Relaxed structures: Fm-3m SrCl2(111) on P-3m1 HfS2(0001)

4 cells of SrCl2(111) on 7 of HfS2(0001), with [1-10] along [5-4-10]; the film is strained by −2.5% and −2.5% in the plane and +3.4% along its normal. The learned potential PET-MAD placed the film on the substrate, for up to three pairs of terminations. DFT then relaxed up to 6 Å on each side of the interface, with the rest of the substrate held and the rest of the film rigid, and the same atoms of each slab alone.

The strained slab of Fm-3m SrCl2(111) alone (40 Cl and 20 Sr atoms), relaxed in r2SCAN+rVV10:
60
Lattice="-1.8149 9.4306 0 -7.2596 -6.287 0 0 0 32" pbc="T T F"
Cl -7.286 -1.441 6.541
Cl -3.657 1.702 6.541
Cl -8.194 3.274 6.541
Cl -4.564 6.417 6.541
Sr -5.473 -3.536 7.714
Sr -1.843 -0.393 7.714
Sr -6.38 1.179 7.714
Sr -2.75 4.323 7.714
Cl -4.565 -0.917 8.784
Cl -0.936 2.227 8.784
Cl -5.473 3.799 8.784
Cl -1.843 6.942 8.784
Cl -5.473 -3.537 10.783
Cl -1.843 -0.393 10.783
Cl -6.38 1.179 10.783
Cl -2.751 4.322 10.783
Sr -4.565 -0.917 11.849
Sr -0.935 2.227 11.849
Sr -5.473 3.798 11.849
Sr -1.843 6.942 11.849
Cl -7.288 -1.441 12.919
Cl -3.658 1.703 12.919
Cl -8.195 3.274 12.919
Cl -4.566 6.418 12.919
Cl -4.565 -0.917 14.935
Cl -0.936 2.226 14.935
Cl -5.473 3.798 14.935
Cl -1.843 6.941 14.935
Sr -7.288 -1.441 16.006
Sr -3.658 1.703 16.006
Sr -8.195 3.274 16.006
Sr -4.565 6.418 16.006
Cl -5.473 -3.537 17.076
Cl -1.843 -0.393 17.076
Cl -6.38 1.179 17.076
Cl -2.751 4.322 17.076
Cl -7.288 -1.441 19.092
Cl -3.658 1.702 19.092
Cl -8.195 3.274 19.092
Cl -4.565 6.418 19.092
Sr -5.473 -3.536 20.162
Sr -1.843 -0.393 20.162
Sr -6.38 1.179 20.162
Sr -2.75 4.322 20.162
Cl -4.563 -0.916 21.23
Cl -0.934 2.228 21.23
Cl -5.471 3.799 21.23
Cl -1.841 6.943 21.23
Cl -5.491 -3.545 23.225
Cl -1.861 -0.401 23.225
Cl -6.399 1.17 23.225
Cl -2.769 4.314 23.225
Sr -4.583 -0.925 24.295
Sr -0.953 2.218 24.295
Sr -5.491 3.79 24.295
Sr -1.861 6.933 24.295
Cl -7.302 -1.446 25.459
Cl -3.673 1.697 25.459
Cl -8.21 3.269 25.459
Cl -4.58 6.413 25.459
